Relaxed structures from a DFT study of AlHF2 adsorbed on Al/Rh-terminated RhAl(110)

They can include metastable forms and reference structures, such as a clean host or a free molecule. Learned potentials proposed many of the starting structures, and made any amorphous part.

A slab (Al33F2HRh32), relaxed in rev-vdW-DF2 with the first 32 atoms held:
68
Lattice="10.3569 0 0 -3.4523 9.7646 0 0 0 22.5" pbc="T T F"
Rh 0.863 1.221 6
Al 3.452 1.221 6
Rh 6.042 1.221 6
Al 8.631 1.221 6
Al 0 3.662 6
Rh 2.589 3.662 6
Al 5.178 3.662 6
Rh 7.768 3.662 6
Rh -0.863 6.103 6
Al 1.726 6.103 6
Rh 4.315 6.103 6
Al 6.905 6.103 6
Al -1.726 8.544 6
Rh 0.863 8.544 6
Al 3.452 8.544 6
Rh 6.042 8.544 6
Al 0 0 8.114
Rh 2.589 0 8.114
Al 5.178 0 8.114
Rh 7.768 0 8.114
Rh -0.863 2.441 8.114
Al 1.726 2.441 8.114
Rh 4.315 2.441 8.114
Al 6.905 2.441 8.114
Al -1.726 4.882 8.114
Rh 0.863 4.882 8.114
Al 3.452 4.882 8.114
Rh 6.042 4.882 8.114
Rh -2.589 7.324 8.114
Al 0 7.324 8.114
Rh 2.589 7.324 8.114
Al 5.179 7.324 8.114
Rh 0.87 1.217 10.181
Al 3.448 1.213 10.237
Rh 6.039 1.228 10.201
Al 8.631 1.223 10.242
Al -0.002 3.667 10.23
Rh 2.587 3.658 10.178
Rh 7.733 3.673 10.224
Rh -0.872 6.11 10.184
Al 1.725 6.106 10.24
Rh 4.344 6.082 10.201
Al 6.915 6.115 10.248
Rh 0.857 8.548 10.186
Al 3.449 8.541 10.23
Rh 6.051 8.538 10.179
Al 5.177 3.652 10.265
Al -1.722 8.55 10.255
Rh -0.83 2.451 12.224
Rh 0.844 4.89 12.238
Rh 2.585 7.338 12.234
Rh 4.326 9.734 12.225
Rh 2.603 0.027 12.26
Rh 4.32 2.478 12.295
Rh -2.589 7.33 12.258
Al 0.007 0.016 12.415
Al 3.391 4.902 12.393
Rh 6.03 4.928 12.399
Al 8.632 4.873 12.42
Al 0.009 7.338 12.433
Al 5.159 7.328 12.44
Al 5.182 0.028 12.465
Al 1.752 2.464 12.485
Al 6.997 2.356 12.607
H 6.293 5.179 14.003
Al 5.238 3.506 14.356
F 6.747 2.525 14.512
F 4.605 3.857 15.848

A slab (Al33F2HRh32), relaxed in rev-vdW-DF2 with the first 32 atoms held:
68
Lattice="10.3569 0 0 -3.4523 9.7646 0 0 0 22.5" pbc="T T F"
Rh 0.863 1.221 6
Al 3.452 1.221 6
Rh 6.042 1.221 6
Al 8.631 1.221 6
Al 0 3.662 6
Rh 2.589 3.662 6
Al 5.178 3.662 6
Rh 7.768 3.662 6
Rh -0.863 6.103 6
Al 1.726 6.103 6
Rh 4.315 6.103 6
Al 6.905 6.103 6
Al -1.726 8.544 6
Rh 0.863 8.544 6
Al 3.452 8.544 6
Rh 6.042 8.544 6
Al 0 0 8.114
Rh 2.589 0 8.114
Al 5.178 0 8.114
Rh 7.768 0 8.114
Rh -0.863 2.441 8.114
Al 1.726 2.441 8.114
Rh 4.315 2.441 8.114
Al 6.905 2.441 8.114
Al -1.726 4.882 8.114
Rh 0.863 4.882 8.114
Al 3.452 4.882 8.114
Rh 6.042 4.882 8.114
Rh -2.589 7.324 8.114
Al 0 7.324 8.114
Rh 2.589 7.324 8.114
Al 5.179 7.324 8.114
Rh 0.859 1.216 10.186
Al 3.452 1.223 10.236
Rh 6.046 1.219 10.18
Rh 2.554 3.697 10.232
Al 5.171 3.661 10.245
Rh 7.771 3.657 10.181
Rh -0.833 6.078 10.205
Rh 4.317 6.098 10.193
Al 6.908 6.108 10.23
Al -1.727 8.54 10.239
Rh 0.866 8.545 10.181
Al 3.459 8.547 10.245
Rh 6.038 8.547 10.181
Al 8.63 1.22 10.252
Al -0.01 3.646 10.256
Al 1.742 6.115 10.255
Rh 4.318 2.426 12.232
Rh 6.058 4.887 12.232
Rh -2.585 7.317 12.23
Rh 2.61 7.332 12.243
Rh -0.854 9.75 12.246
Rh 7.771 0.002 12.257
Rh 9.484 2.441 12.268
Al 5.187 0.005 12.445
Al 1.733 2.378 12.354
Al 6.894 2.434 12.44
Rh 0.875 4.905 12.406
Al 8.604 4.88 12.411
Al 5.198 7.335 12.447
Al -0.015 7.357 12.393
Al 6.904 9.744 12.45
Al 3.549 4.906 12.611
H 0.512 5.669 13.831
Al 1.577 4.182 14.555
F 3.257 4.712 14.599
F 1.024 3.736 16.045
